Relaxed structures from a DFT study of Ti on Al's site at the antiphase boundary on (110) in RuAl (Pm-3m)

They can include metastable forms and reference structures, such as a clean host or a free molecule. Learned potentials proposed many of the starting structures, and made any amorphous part.

A guest at one site (Al65Ru66Ti), relaxed in r2SCAN:
132
Lattice="0 8.4377 0 -8.9495 0 0 -1.4916 0.5593 23.3739" pbc="T T T"
Ru -8.939 1.82 0.943
Ru -5.958 1.819 0.944
Ru -2.974 1.82 0.944
Al -7.449 3.93 0.943
Al -4.468 3.929 0.944
Al -1.482 3.93 0.943
Ru -8.941 6.037 0.946
Ru -5.957 6.038 0.946
Ru -2.975 6.037 0.947
Al -7.45 8.148 0.941
Al -4.469 8.149 0.937
Al -1.481 8.148 0.937
Ru -8.939 3.94 3.049
Ru -2.973 3.939 3.049
Ru -8.941 8.158 3.044
Ru -5.955 8.158 3.044
Ru -2.974 8.157 3.038
Al -7.448 1.83 3.058
Al -4.466 1.831 3.054
Al -1.48 1.831 3.054
Ru -5.956 3.94 3.05
Al -7.448 6.049 3.059
Al -4.466 6.048 3.059
Al -1.48 6.048 3.059
Al -7.449 8.165 5.148
Al -4.453 8.162 5.146
Al -1.494 8.162 5.145
Ru -8.941 1.834 5.161
Ru -5.954 1.834 5.161
Ru -2.972 1.84 5.152
Al -7.448 3.945 5.165
Al -4.468 3.945 5.165
Al -1.479 3.946 5.164
Ru -8.937 6.059 5.167
Ru -5.957 6.059 5.167
Ru -2.973 6.053 5.161
Al -7.45 1.848 7.24
Al -4.453 1.836 7.244
Al -1.494 1.836 7.245
Ru -8.944 3.941 7.293
Ru -5.954 3.941 7.293
Ru -2.974 3.946 7.28
Al -7.45 6.043 7.262
Al -4.466 6.051 7.256
Al -1.482 6.05 7.256
Ru -8.942 8.168 7.276
Ru -5.958 8.168 7.275
Ru -2.974 8.156 7.281
Al -7.447 3.981 9.323
Al -4.444 3.985 9.322
Al -1.502 3.983 9.322
Ti -7.446 8.22 9.304
Al -4.459 8.194 9.325
Al -1.486 8.196 9.327
Ru -2.973 1.849 9.469
Ru -8.951 1.865 9.455
Ru -5.942 1.864 9.454
Ru -8.938 6.074 9.487
Ru -5.958 6.074 9.487
Ru -2.971 6.081 9.476
Ru -7.454 2.319 11.557
Ru -4.473 2.342 11.566
Ru -1.487 2.34 11.566
Ru -7.454 6.55 11.61
Ru -4.469 6.553 11.583
Ru -1.49 6.553 11.583
Al -8.942 4.43 11.734
Al -5.967 4.431 11.732
Al -2.979 4.439 11.736
Al -8.947 8.649 11.738
Al -5.959 8.65 11.74
Al -2.98 8.658 11.737
Al -8.942 2.351 13.788
Al -5.964 2.351 13.789
Al -2.978 2.356 13.791
Ru -7.452 4.456 13.775
Ru -4.472 4.462 13.769
Ru -1.485 4.461 13.769
Al -8.951 6.573 13.807
Al -5.955 6.574 13.807
Al -2.977 6.573 13.801
Ru -7.453 8.678 13.779
Ru -4.469 8.683 13.771
Ru -1.485 8.683 13.77
Ru -7.453 2.356 15.889
Ru -4.472 2.353 15.887
Ru -1.486 2.352 15.887
Al -8.949 4.464 15.889
Al -5.958 4.465 15.889
Al -2.978 4.463 15.885
Ru -7.454 6.568 15.895
Ru -4.469 6.573 15.896
Ru -1.49 6.573 15.895
Al -8.943 8.683 15.889
Al -5.964 8.683 15.888
Al -2.978 8.685 15.888
Al -8.946 2.361 17.991
Al -5.962 2.362 17.992
Al -2.979 2.361 17.991
Ru -7.454 4.471 18.001
Ru -4.47 4.471 18.001
Ru -1.489 4.471 18.001
Al -8.946 6.58 17.996
Al -5.962 6.58 17.997
Al -2.979 6.581 17.999
Ru -7.454 8.691 18.001
Ru -4.472 8.691 18
Ru -1.487 8.691 18.001
Ru -7.453 2.371 20.103
Ru -4.47 2.371 20.103
Ru -1.487 2.37 20.103
Al -8.945 4.479 20.106
Al -5.96 4.479 20.107
Al -2.978 4.479 20.108
Ru -7.454 6.589 20.106
Ru -4.471 6.589 20.106
Ru -1.487 6.59 20.107
Al -8.944 8.698 20.106
Al -5.961 8.698 20.106
Al -2.978 8.698 20.106
Al -8.943 2.374 22.21
Al -5.959 2.374 22.211
Al -2.976 2.374 22.21
Ru -7.451 4.483 22.211
Ru -4.468 4.484 22.213
Ru -1.484 4.483 22.212
Al -8.942 6.593 22.213
Al -5.96 6.593 22.213
Al -2.976 6.593 22.213
Ru -7.452 8.703 22.21
Ru -4.468 8.702 22.21
Ru -1.484 8.702 22.21

A guest at one site (Al65Ru66Ti), relaxed in r2SCAN:
132
Lattice="0 8.4377 0 -8.9495 0 0 -1.4916 0.5593 23.3739" pbc="T T T"
Ru -8.941 1.813 0.939
Ru -5.955 1.813 0.939
Ru -2.974 1.814 0.929
Al -7.449 3.923 0.942
Al -4.466 3.926 0.941
Al -1.482 3.926 0.941
Ru -8.939 6.033 0.944
Ru -5.958 6.032 0.944
Ru -2.973 6.032 0.944
Al -7.449 8.145 0.942
Al -4.466 8.141 0.941
Al -1.483 8.142 0.941
Al -7.448 1.817 3.044
Al -4.45 1.817 3.036
Al -1.497 1.817 3.036
Ru -8.938 3.923 3.049
Ru -5.955 3.924 3.049
Ru -2.973 3.927 3.044
Ru -8.939 8.148 3.049
Ru -5.956 8.147 3.049
Ru -2.973 8.143 3.045
Al -7.448 6.036 3.056
Al -4.465 6.036 3.058
Al -1.481 6.036 3.058
Ru -8.955 1.817 5.141
Ru -5.942 1.818 5.14
Ru -2.973 1.819 5.169
Al -7.449 3.931 5.157
Al -4.458 3.93 5.157
Al -1.489 3.931 5.157
Ru -8.94 6.038 5.164
Ru -5.955 6.038 5.164
Ru -2.973 6.038 5.161
Al -7.448 8.138 5.158
Al -4.459 8.139 5.158
Al -1.488 8.139 5.158
Ti -7.449 1.814 7.203
Al -4.473 1.811 7.268
Al -1.476 1.811 7.269
Ru -8.951 3.938 7.28
Ru -5.948 3.938 7.279
Ru -2.975 3.913 7.284
Al -7.449 6.029 7.254
Al -4.446 6.03 7.258
Al -1.503 6.029 7.258
Ru -8.949 8.124 7.283
Ru -5.949 8.125 7.284
Ru -2.974 8.148 7.284
Al -7.447 3.947 9.319
Al -4.46 3.953 9.326
Al -1.485 3.952 9.327
Al -7.448 8.174 9.327
Al -4.459 8.171 9.327
Al -1.486 8.172 9.327
Ru -8.947 1.83 9.494
Ru -5.945 1.83 9.496
Ru -2.972 1.832 9.494
Ru -8.941 6.048 9.472
Ru -5.954 6.048 9.473
Ru -2.971 6.048 9.479
Ru -7.457 2.359 11.587
Ru -4.47 2.361 11.591
Ru -1.493 2.362 11.59
Ru -7.454 6.576 11.572
Ru -4.473 6.577 11.574
Ru -1.487 6.576 11.575
Al -8.946 4.454 11.734
Al -5.963 4.454 11.733
Al -2.98 4.458 11.738
Al -8.947 8.673 11.738
Al -5.962 8.674 11.738
Al -2.979 8.673 11.738
Al -8.944 2.381 13.802
Al -5.963 2.38 13.802
Al -2.977 2.381 13.801
Ru -7.452 4.489 13.771
Ru -4.47 4.49 13.772
Ru -1.486 4.49 13.773
Al -8.943 6.599 13.795
Al -5.962 6.599 13.794
Al -2.978 6.599 13.795
Ru -7.452 8.707 13.773
Ru -4.469 8.706 13.772
Ru -1.486 8.706 13.772
Ru -7.454 2.371 15.894
Ru -4.471 2.372 15.892
Ru -1.487 2.371 15.894
Al -8.945 4.484 15.886
Al -5.962 4.483 15.887
Al -2.979 4.483 15.887
Ru -7.453 6.59 15.891
Ru -4.471 6.591 15.89
Ru -1.488 6.591 15.891
Al -8.945 8.702 15.887
Al -5.961 8.702 15.888
Al -2.978 8.702 15.888
Al -8.946 2.374 17.994
Al -5.962 2.374 17.995
Al -2.979 2.374 17.994
Ru -7.455 4.485 17.999
Ru -4.471 4.484 17.999
Ru -1.487 4.485 17.999
Al -8.945 6.593 17.994
Al -5.961 6.593 17.994
Al -2.98 6.593 17.994
Ru -7.455 8.703 18
Ru -4.471 8.703 18
Ru -1.488 8.703 18
Ru -7.454 2.378 20.102
Ru -4.47 2.378 20.102
Ru -1.486 2.378 20.102
Al -8.944 4.486 20.105
Al -5.961 4.486 20.104
Al -2.978 4.486 20.104
Ru -7.454 6.597 20.104
Ru -4.471 6.597 20.105
Ru -1.487 6.597 20.104
Al -8.944 8.705 20.106
Al -5.961 8.705 20.105
Al -2.978 8.705 20.105
Al -8.943 2.375 22.209
Al -5.962 2.375 22.204
Al -2.973 2.375 22.204
Ru -7.45 4.485 22.209
Ru -4.468 4.484 22.209
Ru -1.485 4.485 22.209
Al -8.943 6.594 22.21
Al -5.96 6.594 22.213
Al -2.976 6.594 22.212
Ru -7.451 8.703 22.209
Ru -4.468 8.703 22.21
Ru -1.485 8.703 22.209

A guest at one site (Al65Ru66Ti), relaxed in r2SCAN:
132
Lattice="0 8.4377 0 -8.9495 0 0 -1.4916 0.5593 23.3739" pbc="T T T"
Ru -8.94 1.811 0.945
Ru -5.957 1.811 0.944
Ru -2.975 1.813 0.938
Al -7.45 3.923 0.942
Al -4.466 3.923 0.944
Al -1.483 3.923 0.944
Ru -8.94 6.032 0.945
Ru -5.958 6.032 0.944
Ru -2.974 6.03 0.938
Al -7.45 8.141 0.934
Al -4.456 8.141 0.925
Al -1.494 8.142 0.924
Ru -2.973 3.925 3.048
Ru -8.957 8.143 3.029
Ru -5.94 8.144 3.029
Al -7.449 1.815 3.057
Al -4.458 1.82 3.05
Al -1.49 1.821 3.05
Ru -8.938 3.925 3.053
Ru -5.957 3.925 3.052
Al -7.449 6.036 3.057
Al -4.458 6.03 3.05
Al -1.489 6.029 3.05
Ru -2.973 8.143 3.05
Ru -8.954 1.832 5.163
Ru -5.942 1.832 5.162
Ru -2.974 1.807 5.164
Al -7.448 3.924 5.164
Al -4.445 3.925 5.165
Al -1.503 3.924 5.164
Ru -8.953 6.021 5.163
Ru -5.943 6.021 5.162
Ru -2.973 6.047 5.164
Ti -7.449 8.144 5.152
Al -4.473 8.143 5.165
Al -1.475 8.143 5.164
Al -7.449 1.812 7.259
Al -4.461 1.813 7.267
Al -1.488 1.814 7.266
Ru -8.94 3.921 7.279
Ru -5.958 3.921 7.279
Ru -2.975 3.92 7.286
Al -7.449 6.028 7.258
Al -4.461 6.024 7.265
Al -1.488 6.024 7.266
Ru -8.952 8.139 7.3
Ru -5.947 8.139 7.301
Ru -2.974 8.139 7.285
Al -7.446 3.953 9.319
Al -4.469 3.953 9.318
Al -1.477 3.953 9.317
Al -7.448 8.172 9.331
Al -4.452 8.173 9.339
Al -1.493 8.173 9.34
Ru -8.938 1.828 9.479
Ru -5.956 1.826 9.48
Ru -2.971 1.834 9.482
Ru -2.973 6.044 9.481
Ru -8.938 6.052 9.478
Ru -5.956 6.053 9.479
Ru -7.454 2.361 11.577
Ru -4.472 2.361 11.578
Ru -1.487 2.36 11.576
Ru -7.454 6.577 11.577
Ru -4.472 6.58 11.579
Ru -1.488 6.581 11.577
Al -8.946 4.456 11.735
Al -5.962 4.456 11.736
Al -2.979 4.456 11.732
Al -8.945 8.676 11.737
Al -5.962 8.676 11.737
Al -2.979 8.677 11.742
Al -8.944 2.383 13.793
Al -5.961 2.382 13.794
Al -2.977 2.382 13.794
Ru -7.452 4.49 13.771
Ru -4.469 4.49 13.77
Ru -1.487 4.49 13.77
Al -8.944 6.6 13.794
Al -5.961 6.601 13.795
Al -2.977 6.601 13.794
Ru -7.452 8.709 13.771
Ru -4.469 8.709 13.773
Ru -1.485 8.71 13.773
Ru -7.454 2.373 15.889
Ru -4.47 2.373 15.889
Ru -1.486 2.373 15.889
Al -8.945 4.485 15.885
Al -5.961 4.485 15.887
Al -2.979 4.485 15.887
Ru -7.454 6.592 15.889
Ru -4.47 6.592 15.889
Ru -1.487 6.592 15.889
Al -8.945 8.703 15.887
Al -5.962 8.704 15.887
Al -2.978 8.704 15.887
Al -8.946 2.374 17.991
Al -5.962 2.375 17.991
Al -2.978 2.375 17.991
Ru -7.455 4.485 17.998
Ru -4.472 4.485 17.999
Ru -1.487 4.485 17.998
Al -8.945 6.595 17.991
Al -5.962 6.593 17.992
Al -2.979 6.593 17.992
Ru -7.454 8.704 17.997
Ru -4.471 8.704 17.997
Ru -1.488 8.704 17.998
Ru -7.454 2.378 20.101
Ru -4.47 2.378 20.101
Ru -1.487 2.378 20.102
Al -8.944 4.486 20.104
Al -5.962 4.486 20.105
Al -2.977 4.486 20.105
Ru -7.454 6.597 20.102
Ru -4.471 6.597 20.102
Ru -1.487 6.597 20.102
Al -8.944 8.705 20.102
Al -5.964 8.705 20.099
Al -2.976 8.705 20.099
Al -8.943 2.373 22.211
Al -5.961 2.376 22.208
Al -2.975 2.375 22.209
Ru -7.453 4.483 22.209
Ru -4.468 4.484 22.208
Ru -1.483 4.483 22.209
Al -8.943 6.595 22.211
Al -5.961 6.592 22.209
Al -2.975 6.592 22.209
Ru -7.45 8.702 22.205
Ru -4.468 8.702 22.198
Ru -1.485 8.703 22.205

A guest at one site (Al65Ru66Ti), relaxed in r2SCAN:
132
Lattice="0 8.4377 0 -8.9495 0 0 -1.4916 0.5593 23.3739" pbc="T T T"
Ru -8.956 1.829 0.947
Ru -5.941 1.829 0.945
Ru -2.974 1.804 0.946
Al -7.449 3.923 0.944
Al -4.446 3.923 0.945
Al -1.503 3.923 0.943
Ru -8.956 6.015 0.947
Ru -5.941 6.015 0.945
Ru -2.973 6.04 0.946
Ti -7.449 8.142 0.946
Al -4.473 8.142 0.944
Al -1.476 8.142 0.942
Al -7.447 1.812 3.056
Al -4.458 1.82 3.066
Al -1.488 1.82 3.066
Ru -8.937 3.923 3.05
Ru -5.958 3.923 3.05
Ru -2.972 3.923 3.055
Al -7.448 6.035 3.056
Al -4.458 6.027 3.066
Al -1.488 6.027 3.066
Ru -8.955 8.142 3.071
Ru -5.939 8.142 3.073
Ru -2.972 8.142 3.052
Ru -8.938 1.815 5.163
Ru -5.958 1.814 5.163
Ru -2.973 1.817 5.169
Al -7.448 3.923 5.168
Al -4.466 3.923 5.164
Al -1.482 3.923 5.164
Ru -8.939 6.036 5.164
Ru -5.958 6.036 5.164
Ru -2.973 6.034 5.17
Al -7.449 8.142 5.173
Al -4.455 8.142 5.184
Al -1.491 8.142 5.183
Al -7.449 1.806 7.259
Al -4.467 1.807 7.261
Al -1.482 1.807 7.261
Ru -8.941 3.918 7.285
Ru -5.957 3.918 7.285
Ru -2.975 3.917 7.284
Al -7.449 6.026 7.259
Al -4.466 6.025 7.261
Al -1.482 6.025 7.261
Ru -8.941 8.136 7.289
Ru -5.958 8.136 7.289
Ru -2.975 8.136 7.295
Al -7.447 3.951 9.32
Al -4.464 3.951 9.32
Al -1.481 3.951 9.319
Al -7.447 8.17 9.323
Al -4.466 8.17 9.327
Al -1.479 8.17 9.327
Ru -8.938 1.828 9.478
Ru -5.955 1.828 9.478
Ru -2.972 1.828 9.479
Ru -8.938 6.047 9.478
Ru -5.956 6.047 9.478
Ru -2.972 6.047 9.479
Ru -7.454 2.363 11.575
Ru -4.471 2.362 11.575
Ru -1.487 2.362 11.574
Ru -7.455 6.581 11.575
Ru -4.472 6.581 11.575
Ru -1.488 6.581 11.575
Al -8.946 4.458 11.732
Al -5.963 4.458 11.732
Al -2.979 4.458 11.732
Al -8.945 8.677 11.732
Al -5.963 8.677 11.731
Al -2.979 8.677 11.732
Al -8.944 2.383 13.792
Al -5.961 2.384 13.791
Al -2.977 2.383 13.791
Ru -7.453 4.491 13.768
Ru -4.469 4.491 13.768
Ru -1.486 4.491 13.768
Al -8.944 6.603 13.792
Al -5.961 6.602 13.791
Al -2.977 6.602 13.791
Ru -7.453 8.711 13.766
Ru -4.469 8.71 13.766
Ru -1.485 8.711 13.767
Ru -7.454 2.374 15.886
Ru -4.471 2.375 15.886
Ru -1.487 2.374 15.886
Al -8.945 4.486 15.884
Al -5.962 4.486 15.885
Al -2.978 4.486 15.885
Ru -7.454 6.593 15.886
Ru -4.471 6.594 15.886
Ru -1.487 6.593 15.886
Al -8.945 8.705 15.882
Al -5.964 8.705 15.879
Al -2.976 8.705 15.879
Al -8.945 2.375 17.99
Al -5.963 2.377 17.989
Al -2.978 2.377 17.989
Ru -7.456 4.486 17.997
Ru -4.471 4.486 17.996
Ru -1.486 4.486 17.997
Al -8.946 6.596 17.99
Al -5.963 6.594 17.989
Al -2.978 6.594 17.989
Ru -7.454 8.705 17.993
Ru -4.472 8.705 17.985
Ru -1.488 8.705 17.992
Ru -7.455 2.378 20.102
Ru -4.471 2.38 20.096
Ru -1.486 2.377 20.102
Al -8.945 4.487 20.104
Al -5.961 4.487 20.106
Al -2.977 4.487 20.105
Ru -7.454 6.598 20.101
Ru -4.471 6.597 20.096
Ru -1.486 6.599 20.102
Al -8.944 8.706 20.097
Al -5.952 8.706 20.088
Al -2.988 8.706 20.086
Al -8.943 2.373 22.213
Al -5.953 2.38 22.203
Al -2.983 2.38 22.204
Ru -7.453 4.484 22.213
Ru -4.468 4.484 22.207
Ru -1.483 4.484 22.213
Al -8.943 6.595 22.212
Al -5.952 6.589 22.204
Al -2.983 6.588 22.204
Ru -7.437 8.703 22.192
Ru -4.469 8.703 22.21
Ru -1.5 8.703 22.191

A guest at one site (Al65Ru66Ti), relaxed in r2SCAN:
132
Lattice="0 8.4377 0 -8.9495 0 0 -1.4916 0.5593 23.3739" pbc="T T T"
Ru -2.972 1.812 0.946
Al -7.448 3.923 0.944
Ru -8.939 6.031 0.946
Ru -5.957 6.031 0.946
Ru -2.973 6.032 0.95
Al -7.448 8.143 0.943
Ru -8.954 1.814 0.966
Ru -5.942 1.814 0.967
Al -4.459 3.928 0.952
Al -1.49 3.928 0.952
Al -4.46 8.138 0.952
Al -1.488 8.137 0.952
Al -7.448 1.815 3.067
Al -4.454 1.815 3.076
Al -1.49 1.815 3.075
Ru -8.938 3.923 3.053
Ru -5.957 3.922 3.053
Ru -2.972 3.925 3.059
Al -7.447 6.034 3.06
Al -4.465 6.034 3.058
Al -1.481 6.034 3.057
Ru -8.937 8.143 3.053
Ru -5.957 8.144 3.053
Ru -2.972 8.142 3.059
Ru -8.941 1.817 5.168
Ru -5.955 1.818 5.168
Ru -2.973 1.817 5.174
Al -7.448 3.922 5.167
Al -4.466 3.926 5.168
Al -1.481 3.926 5.168
Ru -8.937 6.036 5.164
Ru -5.957 6.036 5.165
Ru -2.973 6.036 5.164
Al -7.448 8.146 5.167
Al -4.466 8.142 5.168
Al -1.481 8.142 5.168
Al -7.449 1.808 7.26
Al -4.468 1.808 7.264
Al -1.481 1.808 7.264
Ru -8.941 3.919 7.285
Ru -5.958 3.918 7.284
Ru -2.974 3.919 7.285
Al -7.448 6.027 7.26
Al -4.466 6.027 7.259
Al -1.482 6.027 7.258
Ru -8.94 8.137 7.285
Ru -5.957 8.138 7.285
Ru -2.974 8.138 7.284
Al -7.447 3.952 9.32
Al -4.464 3.952 9.32
Al -1.481 3.953 9.32
Al -7.447 8.171 9.32
Al -4.463 8.17 9.32
Al -1.481 8.171 9.32
Ru -8.938 1.829 9.477
Ru -5.955 1.829 9.477
Ru -2.972 1.829 9.477
Ru -8.938 6.049 9.476
Ru -5.955 6.048 9.476
Ru -2.971 6.048 9.476
Ru -7.455 2.361 11.573
Ru -4.472 2.361 11.573
Ru -1.489 2.361 11.573
Ru -7.456 6.579 11.574
Ru -4.473 6.581 11.574
Ru -1.489 6.58 11.573
Al -8.947 4.457 11.73
Al -5.963 4.457 11.73
Al -2.98 4.458 11.729
Al -8.946 8.676 11.73
Al -5.963 8.675 11.73
Al -2.98 8.676 11.73
Al -8.944 2.383 13.79
Al -5.963 2.383 13.786
Al -2.976 2.383 13.786
Ru -7.453 4.491 13.765
Ru -4.47 4.491 13.765
Ru -1.487 4.491 13.765
Al -8.945 6.602 13.79
Al -5.962 6.601 13.792
Al -2.978 6.602 13.791
Ru -7.453 8.709 13.765
Ru -4.47 8.709 13.765
Ru -1.486 8.71 13.765
Ru -7.452 2.373 15.882
Ru -4.471 2.373 15.876
Ru -1.489 2.373 15.882
Al -8.945 4.483 15.883
Al -5.963 4.486 15.882
Al -2.978 4.486 15.882
Ru -7.456 6.592 15.886
Ru -4.471 6.592 15.886
Ru -1.486 6.592 15.885
Al -8.945 8.706 15.883
Al -5.963 8.702 15.882
Al -2.978 8.703 15.882
Al -8.945 2.375 17.983
Al -5.954 2.375 17.975
Al -2.989 2.375 17.974
Ru -7.457 4.485 17.997
Ru -4.472 4.486 17.991
Ru -1.487 4.484 17.997
Al -8.946 6.594 17.99
Al -5.962 6.594 17.992
Al -2.979 6.594 17.992
Ru -7.455 8.705 17.997
Ru -4.472 8.703 17.991
Ru -1.487 8.706 17.997
Ru -7.44 2.377 20.084
Ru -4.472 2.378 20.103
Ru -1.502 2.377 20.083
Al -8.945 4.485 20.107
Al -5.956 4.491 20.098
Al -2.984 4.491 20.098
Ru -7.455 6.597 20.104
Ru -4.471 6.596 20.1
Ru -1.487 6.597 20.104
Al -8.945 8.705 20.106
Al -5.954 8.7 20.097
Al -2.985 8.7 20.098
Ti -8.942 2.375 22.212
Al -5.967 2.375 22.213
Al -2.968 2.375 22.211
Ru -7.436 4.501 22.212
Ru -4.468 4.474 22.212
Ru -1.5 4.501 22.213
Al -8.942 6.594 22.212
Al -5.94 6.594 22.213
Al -2.996 6.593 22.211
Ru -7.435 8.687 22.21
Ru -4.467 8.713 22.212
Ru -1.5 8.687 22.212
